Relaxed structures: amorphous SiO2/HfO2 with an oxide layer of 75% Nd and 25% Ti

Each slab has the added oxide between SiO2 below and HfO2 above. Learned potentials melted, quenched and relaxed it. DFT then relaxed only its middle, for up to 12 steps.

A slab (Hf24Nd6O109Si24Ti2), relaxed in r2SCAN:
165
Lattice="10.5 0 0 0 10.5 0 0 0 30" pbc="T T F"
O 8.882 0.385 5.317
O 0.942 1.291 5.411
O 3.593 0.827 5.544
O 0.524 9.231 5.54
O 6.196 0.616 5.63
O 0.556 6.672 5.772
Si 10.387 0.167 5.897
O 7.774 2.646 6.11
O 2.601 3.229 6.053
Si 7.65 1.052 6.163
Si 2.325 1.642 6.154
O 9.667 4.363 6.269
O 2.803 8.039 6.276
Si 1.197 8.036 6.393
Si 4.857 0.524 6.528
O 7.023 5.058 6.533
O 5.389 7.23 6.459
Si 0.125 5.529 6.838
Si 8.195 3.984 6.889
O 4.294 5.002 6.864
Si 5.708 5.776 7.121
Si 4.173 8.086 7.137
O 4.696 9.592 7.229
Si 2.924 4.26 7.268
O 10.269 0.291 7.508
O 1.544 5.079 7.498
O 7.701 0.554 7.715
O 2.305 1.253 7.757
O 4.858 1.587 7.786
O 9.619 6.216 7.932
O 0.794 8.129 7.99
O 8.791 8.791 8.412
Si 8.999 10.402 8.418
O 8.339 3.732 8.486
O 3.883 7.493 8.631
Si 3.509 1.893 8.663
O 3.242 3.494 8.673
O 5.988 5.991 8.709
Si 9.894 7.629 8.668
Si 5.049 6.895 9.651
O 9.179 0.396 9.938
Si 8.08 3.814 10.097
O 3.619 1.433 10.197
O 9.993 7.531 10.247
O 6.054 8.013 10.241
O 7.582 2.359 10.586
O 9.499 4.28 10.719
O 6.907 4.73 10.741
O 6.69 10.43 10.761
O 4.618 6.022 10.947
Si 8.009 0.854 10.983
O 4.103 9.504 10.966
Si 5.727 9.227 11.215
Si 3.588 0.428 11.485
O 1.433 3.603 11.496
Si 5.545 4.846 11.63
O 4.62 3.529 11.659
Si 10.225 7.358 11.813
Si 0.128 4.484 11.864
O 0.663 6.011 11.958
O 2.231 0.927 12.194
Ti 2.942 2.892 12.194
O 8.529 0.87 12.479
O 4.744 0.857 12.624
O 0.315 8.661 12.601
O 8.979 7.028 12.785
O 5.809 8.967 12.825
O 6.056 5.055 13.186
O 9.981 3.936 13.251
Nd 0.063 0.393 13.504
Si 5.159 10.176 13.768
O 2.974 3.2 13.851
Nd 6.871 2.501 14.102
O 4.154 6.901 14.251
Ti 5.905 6.416 14.524
Hf 9.927 7.724 14.453
O 3.876 9.779 14.59
O 6.346 0.301 14.651
O 9.103 1.969 14.785
Si 9.567 3.537 14.774
O 1.548 7.844 14.865
O 9.496 9.511 15.046
O 7.515 7.35 15.092
O 8.194 4.291 15.239
Si 2.855 6.927 15.254
O 1.599 0.829 15.45
O 2.467 5.423 15.74
O 0.326 3.542 15.754
O 9.977 6.231 15.768
O 5.621 2.743 15.988
Nd 3.195 2.707 16.053
O 5.812 5.792 16.15
Hf 2.6 9.714 16.236
Nd 7.341 9.464 16.407
O 3.373 7.787 16.557
Hf 8.042 5.963 16.705
Hf 0.805 5.147 16.991
Nd 0.055 1.408 17.235
O 3.821 0.315 17.292
O 8.613 0.298 17.601
O 1.635 3.358 17.782
O 8.253 7.717 17.764
O 1.263 9.747 17.796
Hf 6.014 3.002 17.93
O 5.563 8.612 17.927
O 9.547 5.32 18.012
O 7.091 4.704 18.095
O 4.166 3.347 18.247
O 1.841 6.284 18.28
O 6.257 1.053 18.448
Nd 4.276 6.697 18.358
O 9.168 2.631 18.719
Hf 4.858 10.124 18.97
Hf 8.17 1.033 19.462
O 1.077 1.354 19.481
Hf 2.49 2.833 19.559
Hf 8.639 4.408 19.627
Hf 8.675 8.227 19.691
O 3.358 8.498 19.706
Hf 1.181 9.865 19.783
O 9.673 10.103 19.847
O 3.595 1.134 19.86
O 7.089 2.924 20.04
O 0.203 7.862 20.022
O 7.101 9.691 20.019
O 2.984 4.829 20.066
Hf 1.248 6.131 20.163
O 7.706 6.418 20.199
O 0.101 4.625 20.289
O 4.905 6.478 21.097
O 4.9 9.956 21.218
O 4.839 2.983 21.33
O 8.259 1.159 21.656
O 8.295 4.526 21.726
O 2.344 9.903 21.742
O 2.43 2.861 21.759
O 2.422 6.571 21.821
Hf 3.902 8.22 21.774
O 8.309 8.266 21.761
Hf 3.967 1.219 21.882
Hf 3.963 4.717 21.855
Hf 6.817 2.938 22.08
Hf 6.816 6.441 22.079
Hf 6.817 9.939 22.082
O 5.926 1.189 22.705
O 10.402 2.929 22.736
O 5.928 4.689 22.697
O 10.401 6.435 22.738
O 5.926 8.189 22.706
O 10.4 9.933 22.747
Hf 9.34 4.687 23.439
Hf 9.338 8.187 23.448
Hf 9.338 1.187 23.452
O 2.979 1.185 23.625
O 2.981 4.689 23.624
O 2.983 8.187 23.636
Hf 1.652 2.934 23.672
Hf 1.653 6.436 23.674
Hf 1.653 9.933 23.678
O 8.124 2.937 23.799
O 8.122 6.431 23.794
O 8.122 9.933 23.805
O 0.613 1.187 24.521
O 0.613 4.682 24.512
O 0.612 8.181 24.519

A slab (Hf24Nd6O109Si24Ti2), relaxed in r2SCAN:
165
Lattice="10.5 0 0 0 10.5 0 0 0 29" pbc="T T F"
O 8.595 2.858 5.063
O 0.786 3.398 5.239
O 10.207 0.818 5.327
O 5.875 2.416 5.385
O 2.65 5.409 5.402
O 3.262 2.797 5.538
O 3.583 8.041 5.611
O 1.741 9.798 5.604
Si 10.053 2.413 5.665
O 4.184 0.282 5.823
Si 2.167 3.931 5.943
Si 7.246 3.088 5.964
O 9.866 8.601 6.022
Si 4.482 1.883 6.069
Si 0.245 10.005 6.138
O 7.181 4.684 6.247
O 5.073 6.066 6.175
Si 3.532 6.531 6.215
O 7.477 7.368 6.213
Si 3.209 9.513 6.199
Si 6.567 6.095 6.75
Si 8.673 8.107 7.046
O 10.048 2.59 7.276
O 7.49 2.323 7.373
O 2.063 4.099 7.577
O 4.572 2.184 7.658
O 2.935 6.519 7.736
O 0.291 10.341 7.728
O 3.147 9.309 7.801
O 8.343 9.506 7.84
Si 8.811 2.454 8.296
O 8.938 7.068 8.315
O 6.499 6.269 8.371
Si 2.335 5.307 8.648
Si 9.527 10.202 8.738
O 0.681 5.479 9.03
O 8.974 1.132 9.247
Si 4.965 2.599 9.166
Si 3.608 9.053 9.321
O 9.078 3.593 9.387
O 4.897 4.218 9.376
Si 7.786 6.67 9.362
O 4.578 7.809 9.595
O 6.379 2.127 9.697
O 4.547 10.266 9.857
Si 10.02 4.834 9.989
O 2.915 5.5 10.14
O 9.77 9.345 10.095
O 3.768 2.097 10.201
O 8.694 5.755 10.332
O 7.151 7.836 10.266
O 2.302 8.936 10.303
Si 4.364 4.98 10.717
Si 5.638 7.664 10.843
Si 4.256 0.806 11.052
O 5.431 6.08 11.203
O 0.248 4.346 11.319
Nd 7.611 1.904 11.531
Si 9.679 9.374 11.723
Si 2.223 9.319 11.886
O 3.88 4.216 12.048
O 3.101 0.22 12.068
O 5.431 1.199 12.084
O 5.502 8.622 12.09
O 0.701 9.823 12.22
O 8.861 0.134 12.298
O 9.302 7.943 12.381
Nd 1.708 4.825 12.873
O 2.735 8.284 12.965
O 9.154 2.847 13.167
O 6.768 3.581 13.2
O 8.643 5.455 13.242
Si 9.319 6.872 13.628
Nd 4.671 2.783 13.671
Nd 0.112 1.257 13.845
Si 8.208 3.99 13.834
O 2.182 2.679 13.882
Nd 4.609 9.11 14.043
O 0.398 6.661 14.058
O 5.619 0.795 14.837
O 3.26 5.005 14.815
O 8.702 7.374 15.025
O 0.005 9.561 15.12
O 0.315 3.609 15.23
O 4.947 7.158 15.231
O 8.142 4.092 15.487
Ti 0.355 7.91 15.615
O 9.222 1.333 15.68
Hf 2.216 3.503 15.889
O 4.004 2.505 15.955
O 3.603 10.379 15.996
Ti 3.559 6.297 16.086
O 2.212 7.871 16.12
Si 4.747 1.054 16.164
Nd 6.924 6.239 16.341
Hf 9.605 3.116 16.714
O 2.069 5.234 17.028
Hf 9.442 10.313 17.007
O 6.833 8.22 17.243
O 4.773 5.519 17.262
O 10.124 8.142 17.305
O 0.844 0.024 17.43
O 1.211 2.791 17.52
Hf 2.628 9.504 17.525
O 5.434 1.101 17.615
O 9.847 4.636 18.108
O 9.488 1.579 18.179
O 4.294 8.618 18.299
O 7.093 4.985 18.591
O 8.572 9.603 18.771
O 2.852 0.624 18.921
Hf 1.659 4.617 18.903
O 3.464 3.441 18.985
O 1.806 8.3 18.987
Hf 0.816 1.36 19.113
Hf 6.812 8.589 19.09
Hf 5.019 4.84 19.224
Hf 4.656 1.454 19.42
Hf 10.192 8.304 19.382
O 3.136 5.903 19.514
Hf 8.791 5.274 19.635
O 8.361 7.183 19.551
O 0.319 6.33 19.92
Hf 3.53 7.769 19.854
O 5.772 3.07 20.002
O 0.722 3.167 20.032
O 5.567 6.838 19.957
O 5.756 10.191 19.987
O 0.407 10.12 20.061
O 4.447 1.369 21.628
O 9.698 1.375 21.622
O 4.444 4.872 21.625
O 9.692 4.874 21.623
O 4.446 8.372 21.628
O 9.695 8.366 21.625
O 1.723 1.367 21.824
O 6.975 1.369 21.814
O 1.721 4.869 21.828
O 6.971 4.869 21.816
O 1.723 8.363 21.826
O 6.973 8.369 21.816
Hf 0.609 3.118 22.109
Hf 5.857 3.118 22.106
Hf 0.607 6.616 22.115
Hf 5.857 6.619 22.105
Hf 0.61 10.116 22.109
Hf 5.856 10.119 22.11
Hf 3.194 1.366 23.213
Hf 8.444 1.369 23.205
Hf 3.195 4.866 23.214
Hf 8.441 4.868 23.207
Hf 3.195 8.365 23.215
Hf 8.442 8.367 23.207
O 2.046 3.117 23.64
O 4.487 3.118 23.579
O 7.294 3.118 23.633
O 9.735 3.121 23.578
O 2.048 6.616 23.646
O 4.49 6.619 23.582
O 7.295 6.619 23.631
O 9.736 6.617 23.587
O 2.046 10.115 23.638
O 4.488 10.121 23.585
O 7.296 10.119 23.633
O 9.736 10.121 23.576

A slab (Hf24Nd6O109Si24Ti2), relaxed in r2SCAN:
165
Lattice="10.5 0 0 0 10.5 0 0 0 29" pbc="T T F"
O 2.804 2.815 5.182
O 8.186 3.61 5.163
O 5.684 2.677 5.329
O 4.209 0.537 5.392
O 9.304 6.249 5.419
O 7.726 0.898 5.547
O 0.268 4.088 5.503
O 0.856 7.983 5.604
Si 4.201 2.12 5.755
Si 7.235 2.443 5.837
Si 9.264 4.665 5.836
O 8.827 8.846 5.846
O 6.186 9.282 5.825
O 3.549 8.567 5.912
Si 1.425 3.113 6.073
Si 9.853 7.605 6.155
Si 4.667 9.713 6.213
Si 7.643 9.903 6.238
O 0.707 1.694 6.467
Si 2.077 8.446 6.588
O 1.689 9.894 7.192
O 4.124 2.274 7.36
O 8.797 4.752 7.391
O 7.365 2.613 7.46
O 1.978 3.761 7.458
Si 0.971 0.713 7.75
O 2.145 7.383 7.82
O 10.065 7.369 7.782
O 4.688 10.034 7.802
O 7.71 10.076 7.849
Si 2.926 2.761 8.327
Si 7.881 3.848 8.377
O 6.413 4.552 8.401
O 10.11 0.345 8.513
O 1.993 1.491 8.757
Si 0.854 7.152 8.785
Si 8.724 10.308 9.132
Si 5.552 10.404 9.104
O 6.774 6.817 9.273
O 0.557 5.698 9.433
O 4.203 5.897 9.407
Si 5.791 5.558 9.453
O 8.643 8.771 9.646
O 5.597 1.298 9.75
O 3.389 3.425 9.71
O 8.568 3.691 9.81
O 6.038 9.159 9.967
Si 7.264 8.088 10.112
O 0.868 8.206 10.054
O 8.394 0.834 10.275
Si 3.875 4.726 10.568
O 5.576 4.592 10.818
Hf 9.907 4.965 10.944
Nd 6.968 2.429 11.457
O 7.594 7.497 11.525
Nd 10.493 1.33 11.707
Si 0.614 8.04 11.681
O 0.392 3.629 11.848
O 3.071 5.08 11.844
O 0.23 6.499 12.015
O 9.864 9.055 12.126
O 8.189 5.062 12.185
O 1.93 8.518 12.459
O 1.857 0.636 12.746
O 8.683 1.681 12.827
Si 7.566 6.428 12.768
O 7.228 9.5 13.208
O 4.18 9.574 13.19
Si 8.733 8.878 13.342
Si 2.57 9.796 13.303
O 5.878 2.182 13.367
O 6.097 6.599 13.377
Nd 1.658 5.034 13.638
O 8.597 7.266 13.776
Hf 5.511 8.389 14.106
O 3.453 2.751 14.618
Si 5.05 2.588 14.699
O 9.319 9.576 14.658
Nd 7.866 0.952 14.805
O 1.135 6.833 14.815
O 2.202 9.754 14.904
O 8.478 3.514 15.08
O 0.702 3.704 15.247
O 5.688 4.006 15.271
O 4.186 7.685 15.432
O 5.583 1.397 15.748
O 6.564 8.723 15.803
O 9.982 1.492 15.86
Nd 1.944 1.569 15.875
Si 9.837 3.11 15.916
Hf 2.061 8.012 16.035
Ti 7.195 4.255 16.222
Nd 8.897 7.938 16.327
O 7.429 5.962 16.536
O 0.546 8.953 17.056
Hf 5.299 8.033 17.287
O 7.21 2.712 17.397
O 1.875 6.286 17.399
O 3.458 1.098 17.541
O 9.607 3.628 17.465
O 3.333 8.607 17.609
O 1.692 3.261 17.729
Hf 5.495 1.455 17.824
O 8.665 9.883 17.795
O 4.621 6.168 17.943
O 9.738 6.335 17.923
O 4.653 3.366 18.003
Ti 0.662 4.98 18.013
O 5.582 9.904 18.206
O 6.967 7.785 18.581
Si 5.125 4.808 18.658
Hf 0.085 9.729 18.86
O 1.55 0.602 19.089
O 6.686 4.831 19.054
Hf 2.892 2.743 19.163
Hf 8.383 2.738 19.159
Hf 2.735 6.797 19.24
Hf 3.232 9.957 19.173
Hf 8.263 6.323 19.26
Hf 7.457 9.756 19.316
O 6.889 1.248 19.367
O 1.577 8.436 19.506
O 1.422 5.122 19.572
O 9.471 1.121 19.691
O 4.205 1.234 19.8
O 9.213 4.551 19.8
O 3.978 4.684 19.819
O 4.21 8.154 19.838
O 9.212 8.312 19.79
O 2.893 2.92 21.399
O 8.144 2.928 21.402
O 2.899 6.426 21.398
O 8.147 6.424 21.404
O 2.897 9.931 21.403
O 8.148 9.925 21.403
O 0.172 2.925 21.599
O 5.422 2.923 21.596
O 0.175 6.424 21.593
O 5.425 6.426 21.6
O 0.174 9.924 21.601
O 5.427 9.925 21.594
Hf 4.308 1.173 21.887
Hf 9.56 1.174 21.887
Hf 4.311 4.674 21.882
Hf 9.558 4.675 21.887
Hf 4.312 8.176 21.884
Hf 9.56 8.174 21.887
Hf 1.646 2.923 22.986
Hf 6.893 2.923 22.987
Hf 1.647 6.423 22.982
Hf 6.897 6.424 22.99
Hf 1.646 9.924 22.988
Hf 6.896 9.924 22.986
O 0.497 1.175 23.414
O 2.939 1.176 23.362
O 5.746 1.174 23.413
O 8.188 1.177 23.358
O 0.499 4.677 23.412
O 2.941 4.673 23.352
O 5.748 4.674 23.411
O 8.19 4.676 23.362
O 0.499 8.171 23.413
O 2.941 8.176 23.354
O 5.749 8.178 23.415
O 8.191 8.174 23.36

A slab (Hf24Nd6O109Si24Ti2), relaxed in r2SCAN:
165
Lattice="10.5 0 0 0 10.5 0 0 0 29" pbc="T T F"
O 7.322 1.73 5.162
O 6.641 9.567 5.242
O 9.236 10.458 5.271
O 7.495 7.1 5.428
O 0.609 8.67 5.387
O 7.77 4.581 5.48
O 1.306 0.767 5.631
Si 7.697 0.242 5.715
O 10.034 6.24 5.694
O 4.83 7.526 5.83
O 2.22 6.694 5.888
Si 0.179 10.134 5.925
Si 6.352 8.117 5.974
O 3.028 2.708 6.101
Si 7.357 3.101 6.069
Si 8.454 5.959 6.07
O 4.219 4.967 6.19
Si 0.727 7.261 6.188
Si 3.73 6.478 6.454
O 5.844 3.1 6.686
Si 1.938 1.7 6.803
Si 4.263 3.494 6.857
O 8.655 2.882 6.997
O 7.672 0.173 7.349
O 0.671 2.4 7.604
O 6.643 8.289 7.557
O 0.143 10.117 7.556
O 8.443 6.073 7.703
O 0.541 7.594 7.788
O 2.887 0.908 7.889
O 3.634 6.554 8.052
Si 9.725 2.888 8.185
O 3.903 3.24 8.449
Si 7.491 9.409 8.357
Si 0.024 8.908 8.636
O 10.012 4.357 8.819
O 8.893 8.881 8.964
Si 3.503 1.82 9.115
Si 8.825 5.447 9.167
O 9.303 1.927 9.465
Si 4.009 7.028 9.541
O 4.675 0.836 9.594
O 6.618 9.698 9.648
O 7.433 4.693 9.7
O 4.14 8.655 9.661
O 0.726 8.982 10.037
O 5.426 6.398 10.059
Si 5.091 9.877 10.088
O 9.269 6.456 10.309
O 2.837 2.426 10.49
O 2.81 6.507 10.504
Si 6.193 5.081 10.666
O 5.107 3.878 10.764
Si 9.153 1.757 11.081
O 7.702 1.019 11.376
Si 3.779 3.311 11.499
Nd 9.761 8.213 11.562
O 10.314 0.742 11.689
O 5.293 9.984 11.701
O 9.213 3.117 11.919
Si 2.858 6.173 12.09
O 3.022 4.557 12.244
O 6.689 5.395 12.2
Si 6.814 10.481 12.231
O 7.578 9.069 12.394
O 4.285 2.275 12.607
O 4.091 7.096 12.705
O 1.623 6.775 12.965
O 1.161 9.432 13.09
Si 0.337 0.359 13.201
O 8.991 6.744 13.412
Nd 8.432 4.435 13.457
Nd 6.534 7.362 13.481
O 6.25 0.779 13.56
Si 4.693 1.229 13.737
Hf 3.064 8.622 13.703
O 3.589 0.064 13.943
O 9.383 10.428 13.89
O 1.052 1.437 14.131
Nd 0.191 6.893 14.931
O 4.875 8.373 14.852
O 4.543 2.074 15.137
O 6.985 3.859 15.388
O 2.224 8.139 15.38
Si 8.863 10.196 15.397
O 7.364 9.642 15.492
O 9.419 5.133 15.637
O 6.926 6.848 15.888
O 9.773 8.891 15.94
Nd 2.259 1.122 15.996
O 9.167 1.003 16.278
Ti 5.573 3.126 16.297
Hf 5.977 8.583 16.487
Hf 7.873 5.257 16.829
O 4.018 9.917 16.956
O 5.457 4.717 17.201
Hf 2.878 8.16 17.299
O 0.933 2.363 17.517
O 3.773 2.401 17.543
O 0.851 7.28 17.54
O 6.302 2.147 17.65
O 2.865 6.105 17.625
O 1.339 9.782 17.586
Ti 10.004 8.54 17.747
O 8.848 7.077 17.849
O 8.52 3.432 17.905
O 4.933 7.545 17.946
Hf 9.629 1.747 18.06
O 6.358 9.918 18.143
Hf 4.761 0.794 18.29
O 9.278 10.093 18.528
Hf 4.554 5.69 18.644
O 7.426 5.296 18.993
Nd 2.225 2.877 19.346
Hf 6.979 3.161 19.381
Hf 1.517 6.455 19.399
O 2.652 8.233 19.405
O 3.117 0.662 19.477
Hf 1.519 10.009 19.577
O 8.306 1.651 19.731
Hf 7.543 10.236 19.674
O 2.892 5.052 19.804
Hf 8.62 6.602 19.823
O 0.449 1.249 19.932
O 10.42 5.263 19.923
O 0.088 8.157 19.943
O 5.761 1.283 20.017
O 5.394 4.408 20.024
O 7.752 8.312 20.063
O 6.766 3.043 21.648
O 6.768 6.54 21.646
O 6.768 10.04 21.648
O 1.518 3.038 21.654
O 1.52 6.544 21.653
O 1.519 10.04 21.658
O 4.237 3.041 21.839
O 9.492 3.042 21.847
O 4.242 6.542 21.847
O 9.49 6.544 21.842
O 4.241 10.044 21.84
O 9.493 10.041 21.848
Hf 0.109 1.292 22.139
Hf 5.357 1.293 22.127
Hf 0.105 4.794 22.133
Hf 5.354 4.791 22.129
Hf 0.109 8.291 22.138
Hf 5.357 8.293 22.127
Hf 2.771 3.04 23.237
Hf 8.018 3.041 23.234
Hf 2.771 6.541 23.238
Hf 8.018 6.541 23.232
Hf 2.775 10.041 23.239
Hf 8.021 10.04 23.234
O 1.476 1.292 23.615
O 6.725 1.294 23.601
O 1.473 4.795 23.606
O 6.721 4.792 23.604
O 1.479 8.29 23.613
O 6.725 8.292 23.602
O 3.92 1.291 23.656
O 9.166 1.291 23.66
O 3.915 4.787 23.658
O 9.163 4.794 23.657
O 3.921 8.294 23.657
O 9.167 8.289 23.66

A slab (Hf24Nd6O109Si24Ti2), relaxed in r2SCAN:
165
Lattice="10.5 0 0 0 10.5 0 0 0 29" pbc="T T F"
O 2.17 0.05 5.134
O 9.89 1.242 5.093
O 4.675 0.869 5.159
O 7.197 1.579 5.336
O 4.207 8.718 5.495
O 5.341 3.475 5.614
Si 0.76 0.581 5.787
Si 3.661 10.243 5.764
Si 5.706 1.906 5.879
O 4.379 6.017 5.873
O 2.787 3.875 5.976
Si 8.631 1.666 6.086
Si 4.265 4.461 6.328
Si 4.683 7.5 6.486
O 0.191 9.733 6.493
O 0.354 4.46 6.644
O 1.183 1.843 6.712
O 8.65 3.185 6.676
O 6.298 7.531 6.747
Si 1.56 3.396 6.923
O 8.454 5.859 7.05
O 8.646 0.603 7.329
Si 9.352 4.511 7.279
O 3.704 10.429 7.389
O 5.608 1.663 7.496
Si 7.62 7.162 7.635
O 8.622 8.437 7.631
Si 9.533 9.768 7.636
O 3.813 7.754 7.842
O 4.452 4.374 7.952
Si 4.726 0.668 8.419
O 2.054 3.38 8.468
O 9.582 4.357 8.875
O 7.023 6.518 8.986
Si 3.245 4.342 9.076
O 10.128 10.1 9.064
O 5.647 9.951 9.16
Si 3.287 7.434 9.312
O 2.86 5.878 9.37
O 4.069 1.388 9.704
O 1.979 8.308 9.678
O 0.202 6.536 10.172
Si 9.852 5.15 10.268
O 4.428 7.886 10.371
Si 10.444 0.149 10.523
O 3.586 3.753 10.53
Si 5.612 9.006 10.533
O 1.085 1.339 10.562
Si 7.132 6.452 10.597
Si 0.967 7.833 10.872
O 6.925 8.042 10.921
Si 4.202 2.34 11.015
O 8.539 5.758 11.007
O 10.478 3.934 11.152
O 9.36 1.216 11.264
O 5.788 2.694 11.325
O 6.121 5.386 11.292
O 0.177 9.239 11.295
Si 0.181 2.353 11.546
O 5.407 9.892 11.845
Si 6.136 4.051 12.223
O 1.656 7.35 12.21
O 3.597 1.889 12.416
Nd 7.185 0.79 12.841
O 7.553 3.521 12.837
O 0.643 2.325 13.032
O 4.278 6.654 13.341
O 5.061 4.206 13.407
Nd 3.691 8.785 13.464
O 8.769 9.818 13.545
Nd 0.629 6.112 13.946
Si 3.81 1.438 14.01
O 2.459 4.635 14.07
Si 3.98 5.272 14.051
O 2.645 0.309 14.155
O 5.333 0.891 14.209
O 8.666 1.811 14.395
Si 8.268 3.36 14.37
Nd 0.345 0.776 14.609
O 9.389 4.481 14.588
O 9.111 7.084 14.622
O 1.954 7.851 14.802
Ti 8.701 8.786 14.987
O 3.654 2.529 15.215
O 7.074 3.653 15.433
O 4.078 5.526 15.698
O 7.079 8.686 15.737
O 4.359 8.622 15.782
O 10.158 9.418 15.982
Hf 2.304 3.782 16.138
Nd 7.887 5.736 16.124
O 0.989 2.204 16.292
O 1.338 5.674 16.338
Hf 3.01 7.225 16.291
Nd 5.61 2.32 16.917
Hf 5.797 9.195 17.248
O 6.92 0.39 17.304
O 3.645 3.664 17.639
O 4.416 0.274 17.743
O 9.097 4.555 17.727
O 6.385 4.462 17.83
O 6.783 7.153 17.79
O 9.459 7.358 17.774
O 9.482 0.512 17.946
Hf 0.046 9.207 17.93
O 4.316 7.272 18.004
O 1.661 7.807 17.986
O 1.144 3.872 18.132
Hf 0.278 5.741 18.222
O 1.5 0.072 18.324
Hf 0.411 1.931 18.309
Ti 5.662 5.88 18.6
Hf 7.873 0.542 19.135
O 6.971 2.311 19.104
O 6.911 9.212 19.233
Hf 3.269 0.561 19.341
Hf 8.033 4.004 19.378
Hf 8.136 7.522 19.415
Hf 2.798 3.842 19.472
Hf 3.006 7.367 19.507
O 1.754 5.746 19.613
O 1.8 2.089 19.719
O 9.476 2.425 19.76
O 9.546 9.091 19.778
O 4.252 2.284 19.9
O 4.234 5.638 19.892
O 6.938 5.806 19.915
O 9.507 5.791 19.907
O 3.848 9.196 19.93
O 3.034 0.488 21.541
O 8.284 0.486 21.534
O 3.043 3.982 21.54
O 8.294 3.975 21.535
O 3.036 7.491 21.544
O 8.288 7.485 21.536
O 0.312 0.486 21.735
O 5.562 0.484 21.736
O 0.321 3.983 21.728
O 5.571 3.983 21.728
O 0.314 7.485 21.735
O 5.563 7.486 21.737
Hf 4.45 2.235 22.023
Hf 9.7 2.235 22.02
Hf 4.454 5.732 22.024
Hf 9.705 5.731 22.019
Hf 4.447 9.236 22.029
Hf 9.699 9.236 22.021
Hf 1.783 0.486 23.125
Hf 7.035 0.484 23.121
Hf 1.787 3.983 23.122
Hf 7.038 3.98 23.119
Hf 1.785 7.485 23.125
Hf 7.038 7.483 23.121
O 0.635 2.238 23.549
O 3.078 2.236 23.497
O 5.888 2.236 23.549
O 8.328 2.23 23.494
O 0.641 5.732 23.548
O 3.082 5.734 23.493
O 5.893 5.731 23.549
O 8.332 5.729 23.487
O 0.636 9.236 23.548
O 3.076 9.24 23.501
O 8.328 9.235 23.491
O 5.888 9.234 23.551
